Relaxed structures from a DFT study of Al on Ge's site at the intrinsic stacking fault on (111) in Ge (Fd-3m)

They can include metastable forms, forms that only their symmetry keeps from distorting, and reference structures, such as a clean host or a free molecule. Many lattices were held, and may come from another functional. Learned potentials proposed many of the starting structures, and made any amorphous part.

A periodic cell with the fault and a point defect at one site (1 Al and 191 Ge atoms), relaxed in r2SCAN:
192
Lattice="12.0491 -6.9566 0 0 13.9131 0 0 0 26.2725" pbc="T T T"
Ge 6.021 -3.477 2.435
Ge 10.041 -3.479 2.438
Ge 0 0 2.439
Ge 4.017 0 2.437
Ge 8.033 0 2.442
Ge 2.009 3.478 2.438
Ge 6.029 3.48 2.436
Ge 10.042 3.478 2.439
Ge 0 6.952 2.436
Ge 4.017 6.956 2.442
Ge 8.033 6.957 2.437
Ge 2.008 10.434 2.438
Ge 8.028 -4.636 3.253
Ge 2.009 -1.16 3.26
Ge 6.023 -1.159 3.262
Ge 10.041 -1.161 3.263
Ge 0 2.32 3.26
Ge 4.021 2.321 3.253
Ge 8.034 2.319 3.263
Ge 2.008 5.795 3.263
Ge 6.026 5.797 3.263
Ge 10.04 5.797 3.26
Ge 0 9.27 3.254
Ge 4.016 9.276 3.262
Ge 8.029 -4.636 5.709
Ge 2.008 -1.159 5.717
Ge 6.023 -1.159 5.722
Ge 10.042 -1.162 5.723
Ge 0.001 2.317 5.717
Ge 4.021 2.321 5.708
Ge 8.034 2.32 5.723
Ge 2.008 5.795 5.722
Ge 6.027 5.797 5.722
Ge 10.043 5.797 5.717
Ge 0 9.27 5.709
Ge 4.016 9.276 5.722
Ge 10.033 -5.792 6.529
Ge 4.014 -2.318 6.546
Ge 8.031 -2.32 6.54
Ge 2.018 1.164 6.529
Ge 6.025 1.161 6.541
Ge 10.043 1.158 6.541
Ge 0 4.634 6.546
Ge 4.018 4.636 6.541
Ge 8.036 4.639 6.546
Ge 2.007 8.115 6.541
Ge 6.025 8.118 6.54
Ge 0.001 11.584 6.529
Ge 10.056 -5.806 8.976
Ge 4.012 -2.316 9.004
Ge 8.037 -2.323 8.997
Ge 1.993 1.15 8.976
Ge 6.02 1.158 8.997
Ge 10.043 1.164 8.998
Ge 0 4.632 9.004
Ge 4.013 4.634 8.998
Ge 8.038 4.64 9.004
Ge 2.007 8.12 8.997
Ge 6.03 8.114 8.997
Ge 0.001 11.611 8.976
Ge 6.023 -3.478 9.822
Ge 10.04 -3.491 9.826
Ge 0 0 9.824
Ge 4.007 0.007 9.826
Ge 8.033 -0.001 9.818
Ge 2.01 3.465 9.826
Ge 6.027 3.479 9.822
Ge 10.053 3.483 9.826
Ge 0 6.954 9.822
Ge 4.017 6.956 9.818
Ge 8.043 6.963 9.826
Ge 1.998 10.439 9.826
Ge 6.018 -3.475 12.297
Ge 10.022 -3.488 12.304
Al 0.001 0 12.288
Ge 4.019 0.021 12.304
Ge 8.033 0 12.291
Ge 2.028 3.469 12.304
Ge 6.032 3.482 12.297
Ge 10.059 3.465 12.304
Ge 0.001 6.949 12.297
Ge 4.017 6.956 12.291
Ge 8.031 6.978 12.304
Ge 1.991 10.422 12.304
Ge 10.045 -5.799 13.122
Ge 4.005 -2.312 13.113
Ge 8.027 -2.31 13.118
Ge 10.037 1.149 13.118
Ge 2.005 1.157 13.122
Ge 6.036 1.16 13.118
Ge 0 4.624 13.113
Ge 4.023 4.646 13.118
Ge 8.045 4.644 13.112
Ge 2.014 8.105 13.118
Ge 6.014 8.117 13.118
Ge 0.001 11.598 13.122
Ge 10.028 -5.789 15.584
Ge 4.013 -2.317 15.589
Ge 8.033 -2.318 15.592
Ge 2.023 1.168 15.584
Ge 6.026 1.159 15.592
Ge 10.041 1.159 15.593
Ge 0.001 4.633 15.589
Ge 4.017 4.638 15.592
Ge 8.037 4.64 15.589
Ge 2.009 8.115 15.592
Ge 6.024 8.115 15.592
Ge 0.001 11.577 15.584
Ge 6.022 -3.477 16.416
Ge 10.041 -3.48 16.423
Ge 0.001 0 16.398
Ge 4.017 0.001 16.423
Ge 8.033 0 16.42
Ge 2.009 3.477 16.424
Ge 6.028 3.48 16.416
Ge 10.043 3.478 16.424
Ge 0 6.953 16.416
Ge 4.017 6.956 16.42
Ge 8.034 6.958 16.423
Ge 2.007 10.434 16.424
Ge 6.025 -3.479 18.873
Ge 10.042 -3.475 18.876
Ge 0.001 0 18.856
Ge 4.019 -0.002 18.876
Ge 8.033 0 18.875
Ge 2.008 3.481 18.877
Ge 6.025 3.478 18.873
Ge 10.038 3.477 18.876
Ge 0.001 6.957 18.873
Ge 4.017 6.956 18.875
Ge 8.031 6.954 18.876
Ge 2.012 10.434 18.876
Ge 8.034 -4.638 19.694
Ge 2.006 -1.158 19.691
Ge 6.026 -1.161 19.697
Ge 10.042 -1.158 19.698
Ge 0.001 2.315 19.691
Ge 4.016 2.318 19.694
Ge 8.032 2.318 19.698
Ge 2.008 5.799 19.698
Ge 6.024 5.796 19.698
Ge 10.045 5.799 19.691
Ge 0.001 9.276 19.694
Ge 4.019 9.275 19.698
Ge 2.008 -1.159 22.15
Ge 0 2.318 22.149
Ge 10.042 5.797 22.149
Ge 8.033 -4.638 22.152
Ge 6.026 -1.16 22.155
Ge 10.042 -1.158 22.155
Ge 4.017 2.318 22.153
Ge 8.032 2.318 22.155
Ge 2.009 5.798 22.155
Ge 6.024 5.796 22.155
Ge 0 9.275 22.153
Ge 4.018 9.275 22.155
Ge 10.041 -5.798 22.973
Ge 4.016 -2.318 22.972
Ge 8.034 -2.319 22.976
Ge 2.008 1.159 22.973
Ge 6.024 1.159 22.976
Ge 10.042 1.16 22.977
Ge 0.001 4.636 22.973
Ge 4.016 4.637 22.976
Ge 8.034 4.638 22.972
Ge 2.009 8.116 22.976
Ge 6.025 8.115 22.976
Ge 0 11.594 22.973
Ge 10.041 -5.797 25.431
Ge 4.015 -2.318 25.429
Ge 8.033 -2.319 25.433
Ge 2.008 1.159 25.431
Ge 6.025 1.159 25.433
Ge 10.041 1.159 25.434
Ge 0 4.636 25.43
Ge 4.017 4.637 25.434
Ge 8.035 4.638 25.429
Ge 2.008 8.116 25.434
Ge 6.025 8.116 25.433
Ge 0 11.594 25.431
Ge 6.022 -3.477 26.251
Ge 10.041 -3.479 26.253
Ge 0 0 26.254
Ge 4.016 0 26.253
Ge 8.033 0 26.256
Ge 2.008 3.478 26.253
Ge 6.027 3.479 26.252
Ge 10.041 3.478 26.254
Ge 0 6.953 26.252
Ge 4.017 6.956 26.256
Ge 8.033 6.956 26.253
Ge 2.008 10.435 26.253

A periodic cell with the fault and a point defect at one site (1 Al and 191 Ge atoms), relaxed in r2SCAN:
192
Lattice="12.0491 -6.9566 0 0 13.9131 0 0 0 26.2725" pbc="T T T"
Ge 6.02 -3.475 2.435
Ge 10.042 -3.48 2.44
Ge 0.001 0 2.443
Ge 4.015 0 2.44
Ge 8.033 0 2.441
Ge 2.008 3.476 2.44
Ge 6.03 3.481 2.435
Ge 10.043 3.48 2.44
Ge 0.001 6.95 2.434
Ge 4.017 6.956 2.442
Ge 8.035 6.957 2.441
Ge 2.007 10.436 2.441
Ge 8.026 -4.634 3.253
Ge 2.008 -1.159 3.27
Ge 6.023 -1.158 3.262
Ge 10.041 -1.162 3.262
Ge 0 2.318 3.269
Ge 4.024 2.323 3.253
Ge 8.035 2.32 3.262
Ge 2.009 5.795 3.262
Ge 6.027 5.798 3.263
Ge 10.042 5.797 3.269
Ge 0.001 9.267 3.253
Ge 4.015 9.276 3.263
Ge 8.029 -4.636 5.706
Ge 2 -1.155 5.728
Ge 6.021 -1.159 5.721
Ge 10.042 -1.163 5.721
Ge 0 2.31 5.728
Ge 4.02 2.321 5.706
Ge 8.035 2.321 5.721
Ge 2.008 5.794 5.721
Ge 6.028 5.798 5.722
Ge 10.049 5.802 5.728
Ge 0 9.271 5.706
Ge 4.014 9.278 5.722
Ge 10.024 -5.787 6.549
Ge 4.011 -2.316 6.545
Ge 8.03 -2.32 6.539
Ge 2.026 1.169 6.549
Ge 6.025 1.162 6.539
Ge 10.043 1.157 6.538
Ge 0 4.631 6.544
Ge 4.019 4.637 6.539
Ge 8.038 4.641 6.545
Ge 2.006 8.114 6.539
Ge 6.024 8.119 6.539
Ge 0 11.574 6.549
Ge 10.047 -5.801 8.994
Ge 4.005 -2.313 9.003
Ge 8.027 -2.312 8.996
Ge 2.002 1.155 8.994
Ge 6.033 1.161 8.996
Ge 10.038 1.151 8.996
Ge 0 4.625 9.003
Ge 4.022 4.645 8.996
Ge 8.044 4.644 9.003
Ge 2.011 8.107 8.996
Ge 6.015 8.118 8.996
Ge 0 11.602 8.994
Ge 6.018 -3.475 9.814
Ge 10.022 -3.488 9.805
Al -0.001 0 9.826
Ge 4.017 0.02 9.805
Ge 8.033 0 9.815
Ge 2.026 3.468 9.805
Ge 6.031 3.482 9.814
Ge 10.058 3.467 9.805
Ge 0 6.949 9.814
Ge 4.016 6.956 9.815
Ge 8.032 6.977 9.806
Ge 1.991 10.424 9.806
Ge 6.023 -3.478 12.29
Ge 10.039 -3.491 12.284
Ge 0 0 12.289
Ge 4.006 0.007 12.284
Ge 8.033 0 12.289
Ge 2.01 3.465 12.284
Ge 6.026 3.479 12.289
Ge 10.053 3.483 12.284
Ge 0 6.954 12.289
Ge 4.016 6.956 12.289
Ge 8.043 6.964 12.284
Ge 1.996 10.44 12.284
Ge 10.055 -5.806 13.14
Ge 4.011 -2.316 13.111
Ge 8.037 -2.322 13.116
Ge 1.994 1.151 13.14
Ge 6.02 1.157 13.116
Ge 10.041 1.164 13.116
Ge 0 4.631 13.111
Ge 4.012 4.635 13.116
Ge 8.038 4.641 13.111
Ge 2.008 8.121 13.117
Ge 6.029 8.113 13.117
Ge 0 11.611 13.14
Ge 10.034 -5.793 15.605
Ge 4.014 -2.318 15.587
Ge 8.033 -2.319 15.591
Ge 2.016 1.163 15.605
Ge 6.025 1.159 15.591
Ge 10.041 1.159 15.591
Ge 0 4.635 15.587
Ge 4.017 4.638 15.591
Ge 8.035 4.639 15.587
Ge 2.009 8.116 15.591
Ge 6.025 8.116 15.591
Ge 0 11.586 15.605
Ge 6.023 -3.477 16.416
Ge 10.041 -3.476 16.424
Ge 0 0 16.418
Ge 4.019 -0.001 16.424
Ge 8.033 0 16.417
Ge 2.009 3.481 16.424
Ge 6.027 3.479 16.416
Ge 10.039 3.476 16.424
Ge 0 6.954 16.415
Ge 4.017 6.956 16.417
Ge 8.03 6.955 16.424
Ge 2.011 10.433 16.424
Ge 6.025 -3.479 18.872
Ge 10.042 -3.475 18.878
Ge 0 0 18.872
Ge 4.019 -0.003 18.878
Ge 8.033 0 18.873
Ge 2.008 3.481 18.877
Ge 6.025 3.478 18.872
Ge 10.038 3.477 18.877
Ge 0 6.957 18.872
Ge 4.017 6.956 18.873
Ge 8.031 6.954 18.878
Ge 2.012 10.434 18.878
Ge 8.034 -4.638 19.695
Ge 2.008 -1.159 19.696
Ge 6.027 -1.161 19.697
Ge 10.042 -1.157 19.697
Ge 0.001 2.318 19.696
Ge 4.017 2.319 19.695
Ge 8.031 2.317 19.697
Ge 2.009 5.799 19.697
Ge 6.023 5.796 19.698
Ge 10.042 5.797 19.696
Ge 0.001 9.276 19.695
Ge 4.019 9.274 19.698
Ge 8.034 -4.638 22.153
Ge 2.008 -1.159 22.153
Ge 6.027 -1.16 22.155
Ge 10.042 -1.158 22.154
Ge 0.001 2.318 22.153
Ge 4.017 2.319 22.153
Ge 8.032 2.318 22.154
Ge 2.009 5.799 22.154
Ge 6.024 5.796 22.155
Ge 10.042 5.797 22.153
Ge 0.001 9.275 22.153
Ge 4.019 9.274 22.155
Ge 10.042 -5.797 22.976
Ge 4.017 -2.319 22.974
Ge 8.035 -2.319 22.977
Ge 2.009 1.159 22.976
Ge 6.025 1.159 22.976
Ge 10.041 1.16 22.976
Ge 0.001 4.637 22.973
Ge 4.016 4.637 22.977
Ge 8.034 4.638 22.973
Ge 2.009 8.117 22.977
Ge 6.026 8.115 22.977
Ge 0.001 11.594 22.976
Ge 10.042 -5.797 25.434
Ge 4.015 -2.318 25.43
Ge 8.034 -2.319 25.434
Ge 2.009 1.159 25.434
Ge 6.025 1.159 25.434
Ge 10.042 1.16 25.434
Ge 0.001 4.635 25.429
Ge 4.017 4.637 25.434
Ge 8.035 4.639 25.43
Ge 2.009 8.116 25.434
Ge 6.026 8.116 25.434
Ge 0.001 11.594 25.434
Ge 6.022 -3.476 26.251
Ge 10.042 -3.478 26.255
Ge 0.001 0 26.258
Ge 4.017 0 26.255
Ge 8.034 0 26.256
Ge 2.008 3.478 26.255
Ge 6.028 3.48 26.251
Ge 10.042 3.479 26.255
Ge 0.001 6.953 26.251
Ge 4.017 6.956 26.256
Ge 8.034 6.956 26.256
Ge 2.009 10.435 26.256

A periodic cell with the fault and a point defect at one site (1 Al and 191 Ge atoms), relaxed in r2SCAN:
192
Lattice="12.0491 -6.9566 0 0 13.9131 0 0 0 26.2725" pbc="T T T"
Ge 6.024 -3.478 2.442
Ge 10.037 -3.476 2.431
Ge 0.002 0.001 2.441
Ge 4.015 0.001 2.441
Ge 8.032 0.001 2.442
Ge 2.008 3.477 2.441
Ge 6.029 3.481 2.431
Ge 10.042 3.479 2.442
Ge 0 6.956 2.442
Ge 4.016 6.955 2.442
Ge 8.034 6.957 2.442
Ge 2.008 10.43 2.43
Ge 8.033 -4.636 3.263
Ge 12.04 -4.632 3.254
Ge 6.023 -1.159 3.266
Ge 10.04 -1.16 3.263
Ge 4.026 2.325 3.254
Ge 8.033 2.32 3.263
Ge 2.008 5.796 3.266
Ge 6.026 5.797 3.263
Ge 10.043 5.798 3.266
Ge 0.002 9.275 3.263
Ge 4.015 9.275 3.263
Ge 2.008 12.743 3.254
Ge 8.038 -4.64 5.722
Ge 6.021 -1.157 5.725
Ge 10.046 -1.163 5.722
Ge 2.008 -1.142 5.705
Ge 0.015 2.31 5.705
Ge 4.001 2.31 5.705
Ge 8.027 2.317 5.723
Ge 2.008 5.793 5.725
Ge 6.02 5.794 5.723
Ge 10.044 5.799 5.726
Ge 0.001 9.281 5.722
Ge 4.016 9.282 5.722
Ge 10.05 -5.793 6.546
Ge 4.008 -2.312 6.545
Ge 8.032 -2.319 6.541
Ge 2.008 1.16 6.547
Ge 6.015 1.163 6.546
Ge 10.041 1.16 6.537
Ge 0.001 4.628 6.545
Ge 4.015 4.628 6.546
Ge 8.033 4.638 6.541
Ge 2.008 8.116 6.541
Ge 6.025 8.116 6.537
Ge 0.008 11.6 6.545
Ge 4.034 -2.31 9.006
Ge 8.039 -2.322 8.998
Ge 6.026 1.14 9.006
Al 2.009 1.16 8.997
Ge 10.041 1.16 8.993
Ge 0.016 4.649 9.006
Ge 4 4.649 9.006
Ge 8.026 4.634 8.999
Ge 12.031 4.646 9.006
Ge 2.009 8.124 8.998
Ge 6.025 8.116 8.993
Ge 10.039 8.096 9.006
Ge 10.052 -3.485 9.81
Ge 0.003 0.002 9.818
Ge 4.014 0.002 9.818
Ge 8.043 -0.001 9.814
Ge 12.045 0.01 9.813
Ge 2.008 3.476 9.818
Ge 6.013 3.472 9.811
Ge 10.035 3.47 9.814
Ge 4.021 6.966 9.814
Ge 8.022 6.956 9.814
Ge 2.008 10.448 9.81
Ge 6.031 10.426 9.813
Ge 6.024 -3.479 12.288
Ge 10.043 -3.48 12.287
Ge 4.03 -0.008 12.281
Ge 8.033 0.001 12.289
Ge 2.008 3.495 12.281
Ge 6.022 3.477 12.287
Ge 10.042 3.478 12.289
Ge 12.035 6.949 12.281
Ge -0.001 6.956 12.288
Ge 4.017 6.956 12.289
Ge 8.033 6.957 12.289
Ge 2.008 10.438 12.287
Ge 10.042 -5.798 13.125
Ge 4.017 -2.318 13.125
Ge 8.034 -2.32 13.117
Ge 2.008 1.16 13.1
Ge 6.024 1.159 13.125
Ge 10.041 1.16 13.12
Ge 0.001 4.638 13.125
Ge 4.015 4.638 13.125
Ge 8.032 4.637 13.118
Ge 2.008 8.118 13.117
Ge 6.025 8.116 13.12
Ge 0 11.595 13.125
Ge 10.039 -5.796 15.596
Ge 8.033 -2.318 15.591
Ge 12.047 -2.318 15.596
Ge 2.009 1.16 15.575
Ge 6.027 1.161 15.596
Ge 10.041 1.16 15.593
Ge 4.019 4.639 15.596
Ge 8.033 4.638 15.592
Ge 2.009 8.116 15.591
Ge 6.025 8.116 15.593
Ge 0.001 11.592 15.596
Ge 4.016 11.592 15.596
Ge 6.025 -3.478 16.42
Ge 10.04 -3.477 16.422
Ge 0.003 0.002 16.415
Ge 4.014 0.002 16.415
Ge 8.034 0 16.42
Ge 2.008 3.475 16.415
Ge 6.026 3.479 16.423
Ge 10.041 3.478 16.421
Ge 0 6.957 16.42
Ge 4.017 6.958 16.42
Ge 8.032 6.956 16.42
Ge 2.009 10.434 16.422
Ge 6.026 -3.478 18.875
Ge 10.041 -3.478 18.876
Ge 0.001 0.001 18.871
Ge 4.016 0.001 18.871
Ge 8.034 0 18.875
Ge 2.009 3.477 18.871
Ge 6.025 3.479 18.877
Ge 10.04 3.478 18.875
Ge 0.001 6.958 18.875
Ge 4.017 6.958 18.875
Ge 8.032 6.956 18.875
Ge 2.008 10.435 18.876
Ge 8.033 -4.638 19.697
Ge 2.009 -1.159 19.695
Ge 6.024 -1.158 19.693
Ge 10.042 -1.159 19.697
Ge 0.001 2.319 19.695
Ge 4.016 2.318 19.696
Ge 8.033 2.318 19.697
Ge 2.009 5.796 19.693
Ge 6.024 5.798 19.697
Ge 10.042 5.798 19.693
Ge 0 9.276 19.697
Ge 4.017 9.276 19.697
Ge 8.033 -4.638 22.154
Ge 2.009 -1.159 22.153
Ge 6.024 -1.158 22.151
Ge 10.042 -1.159 22.154
Ge 0.001 2.319 22.153
Ge 4.016 2.319 22.154
Ge 8.033 2.319 22.155
Ge 2.009 5.796 22.151
Ge 6.025 5.798 22.155
Ge 10.042 5.798 22.151
Ge 0 9.276 22.154
Ge 4.017 9.276 22.154
Ge 10.041 -5.797 22.975
Ge 4.017 -2.318 22.975
Ge 8.031 -2.318 22.973
Ge 2.009 1.16 22.978
Ge 6.025 1.159 22.976
Ge 10.041 1.159 22.977
Ge 0.001 4.638 22.975
Ge 4.016 4.638 22.975
Ge 8.035 4.639 22.973
Ge 2.009 8.114 22.972
Ge 6.025 8.116 22.977
Ge 0 11.595 22.975
Ge 10.041 -5.797 25.432
Ge 4.017 -2.319 25.432
Ge 8.03 -2.317 25.429
Ge 2.008 1.16 25.435
Ge 6.025 1.159 25.433
Ge 10.041 1.16 25.435
Ge 0 4.638 25.432
Ge 4.017 4.638 25.433
Ge 8.036 4.639 25.43
Ge 2.008 8.113 25.429
Ge 6.025 8.116 25.435
Ge 0 11.594 25.432
Ge 10.037 -3.476 26.248
Ge 6.029 3.481 26.249
Ge 2.008 10.43 26.248
Ge 6.024 -3.478 26.256
Ge -0.001 0 26.256
Ge 4.017 -0.001 26.256
Ge 8.033 0 26.256
Ge 2.008 3.479 26.256
Ge 10.042 3.479 26.256
Ge 0 6.956 26.256
Ge 4.016 6.956 26.256
Ge 8.034 6.957 26.256

A periodic cell with the fault and a point defect at one site (1 Al and 191 Ge atoms), relaxed in r2SCAN:
192
Lattice="12.0491 -6.9566 0 0 13.9131 0 0 0 26.2725" pbc="T T T"
Ge 6.031 -3.481 2.441
Al 0 0.001 2.438
Ge 8.033 0.001 2.44
Ge 6.018 3.475 2.442
Ge 0 6.965 2.442
Ge 4.017 6.957 2.44
Ge 10.057 -3.467 2.452
Ge 4.018 -0.018 2.452
Ge 1.992 3.489 2.452
Ge 10.024 3.488 2.452
Ge 8.032 6.938 2.451
Ge 2.025 10.444 2.452
Ge 8.043 -4.643 3.251
Ge 2.004 -1.156 3.257
Ge 6.034 -1.16 3.254
Ge 10.038 -1.15 3.255
Ge 0 2.313 3.257
Ge 4.007 2.314 3.251
Ge 8.027 2.313 3.255
Ge 2.011 5.806 3.255
Ge 6.016 5.796 3.255
Ge 10.046 5.801 3.257
Ge 0 9.288 3.251
Ge 4.022 9.269 3.254
Ge 8.038 -4.64 5.711
Ge 2.026 -1.169 5.705
Ge 6.026 -1.162 5.715
Ge 10.043 -1.156 5.715
Ge 0 2.339 5.705
Ge 4.011 2.317 5.711
Ge 8.03 2.32 5.715
Ge 2.006 5.8 5.715
Ge 6.023 5.795 5.715
Ge 10.024 5.788 5.705
Ge 0 9.282 5.711
Ge 4.02 9.277 5.715
Ge 10.049 -5.801 6.526
Ge 4.02 -2.32 6.547
Ge 8.035 -2.32 6.533
Ge 2 1.155 6.526
Ge 6.022 1.159 6.533
Ge 10.041 1.163 6.534
Ge 0 4.643 6.547
Ge 4.014 4.637 6.534
Ge 8.029 4.636 6.547
Ge 2.008 8.12 6.533
Ge 6.028 8.116 6.533
Ge 0 11.604 6.526
Ge 10.042 -5.797 8.982
Ge 4.023 -2.322 8.998
Ge 8.035 -2.319 8.99
Ge 2.008 1.16 8.983
Ge 6.023 1.159 8.99
Ge 10.04 1.162 8.99
Ge 0 4.646 8.998
Ge 4.014 4.638 8.99
Ge 8.026 4.635 8.998
Ge 2.009 8.119 8.99
Ge 6.026 8.115 8.989
Ge 0 11.596 8.982
Ge 6.03 -3.48 9.822
Ge 10.042 -3.479 9.816
Ge 0 0.001 9.813
Ge 4.014 0 9.816
Ge 8.032 0.001 9.816
Ge 2.007 3.478 9.816
Ge 6.019 3.476 9.822
Ge 10.041 3.481 9.816
Ge 0 6.963 9.822
Ge 4.017 6.958 9.816
Ge 8.035 6.957 9.816
Ge 2.008 10.438 9.816
Ge 6.027 -3.479 12.293
Ge 10.041 -3.478 12.289
Ge 0 0.001 12.287
Ge 4.016 0.001 12.289
Ge 8.033 0.001 12.29
Ge 2.008 3.479 12.29
Ge 6.022 3.478 12.294
Ge 10.041 3.479 12.289
Ge 0 6.961 12.294
Ge 4.016 6.958 12.29
Ge 8.033 6.958 12.289
Ge 2.008 10.436 12.289
Ge 10.042 -5.797 13.121
Ge 4.017 -2.318 13.119
Ge 8.034 -2.317 13.123
Ge 2.008 1.16 13.122
Ge 6.024 1.159 13.123
Ge 10.039 1.161 13.123
Ge 0 4.639 13.119
Ge 4.015 4.639 13.123
Ge 8.032 4.639 13.119
Ge 2.009 8.118 13.123
Ge 6.025 8.115 13.123
Ge 0 11.596 13.121
Ge 10.041 -5.796 15.595
Ge 4.015 -2.317 15.591
Ge 8.033 -2.317 15.595
Ge 2.008 1.161 15.595
Ge 6.025 1.16 15.596
Ge 10.04 1.161 15.596
Ge 0 4.638 15.592
Ge 4.016 4.639 15.596
Ge 8.034 4.639 15.591
Ge 2.009 8.117 15.595
Ge 6.024 8.117 15.595
Ge 0 11.596 15.595
Ge 6.022 -3.476 16.418
Ge 10.041 -3.477 16.421
Ge 0 0.001 16.422
Ge 4.016 0.001 16.421
Ge 8.033 0.001 16.423
Ge 2.008 3.48 16.422
Ge 6.026 3.481 16.419
Ge 10.04 3.48 16.421
Ge 0 6.956 16.419
Ge 4.016 6.958 16.423
Ge 8.033 6.957 16.421
Ge 2.008 10.436 16.421
Ge 6.021 -3.475 18.872
Ge 10.041 -3.477 18.876
Ge 0 0.001 18.877
Ge 4.016 0.001 18.876
Ge 8.033 0.001 18.879
Ge 2.008 3.48 18.876
Ge 6.027 3.481 18.873
Ge 10.041 3.479 18.876
Ge 0 6.954 18.873
Ge 4.016 6.958 18.879
Ge 8.033 6.958 18.876
Ge 2.008 10.436 18.876
Ge 8.029 -4.634 19.691
Ge 2.009 -1.159 19.699
Ge 6.024 -1.158 19.699
Ge 10.041 -1.159 19.7
Ge 0 2.321 19.699
Ge 4.02 2.322 19.692
Ge 8.033 2.32 19.7
Ge 2.008 5.798 19.7
Ge 6.025 5.799 19.699
Ge 10.04 5.798 19.699
Ge 0 9.272 19.692
Ge 4.016 9.277 19.699
Ge 8.028 -4.634 22.146
Ge 4.021 2.323 22.147
Ge 0 9.271 22.147
Ge 2.006 -1.157 22.156
Ge 6.024 -1.158 22.158
Ge 10.041 -1.159 22.158
Ge 0 2.318 22.156
Ge 8.033 2.321 22.158
Ge 2.008 5.797 22.158
Ge 6.026 5.799 22.158
Ge 10.042 5.799 22.156
Ge 4.016 9.277 22.158
Ge 10.031 -5.791 22.97
Ge 4.015 -2.317 22.98
Ge 8.032 -2.318 22.979
Ge 2.018 1.166 22.97
Ge 6.024 1.162 22.979
Ge 10.042 1.16 22.979
Ge 0 4.637 22.981
Ge 4.017 4.638 22.979
Ge 8.034 4.64 22.981
Ge 2.007 8.117 22.979
Ge 6.025 8.118 22.978
Ge 0 11.584 22.97
Ge 10.056 -5.805 25.419
Ge 4.013 -2.316 25.439
Ge 8.038 -2.322 25.438
Ge 1.994 1.152 25.419
Ge 6.019 1.157 25.438
Ge 10.042 1.167 25.438
Ge 0 4.635 25.44
Ge 4.011 4.635 25.438
Ge 8.036 4.641 25.439
Ge 2.008 8.124 25.438
Ge 6.03 8.114 25.438
Ge 0 11.612 25.419
Ge 6.024 -3.477 26.254
Ge 10.043 -3.487 26.261
Ge 0 0.001 26.259
Ge 4.007 0.004 26.261
Ge 8.033 0.001 26.253
Ge 2.006 3.469 26.261
Ge 6.025 3.479 26.255
Ge 10.049 3.486 26.261
Ge 0 6.957 26.255
Ge 4.016 6.957 26.253
Ge 8.042 6.961 26.261
Ge 2 10.443 26.261
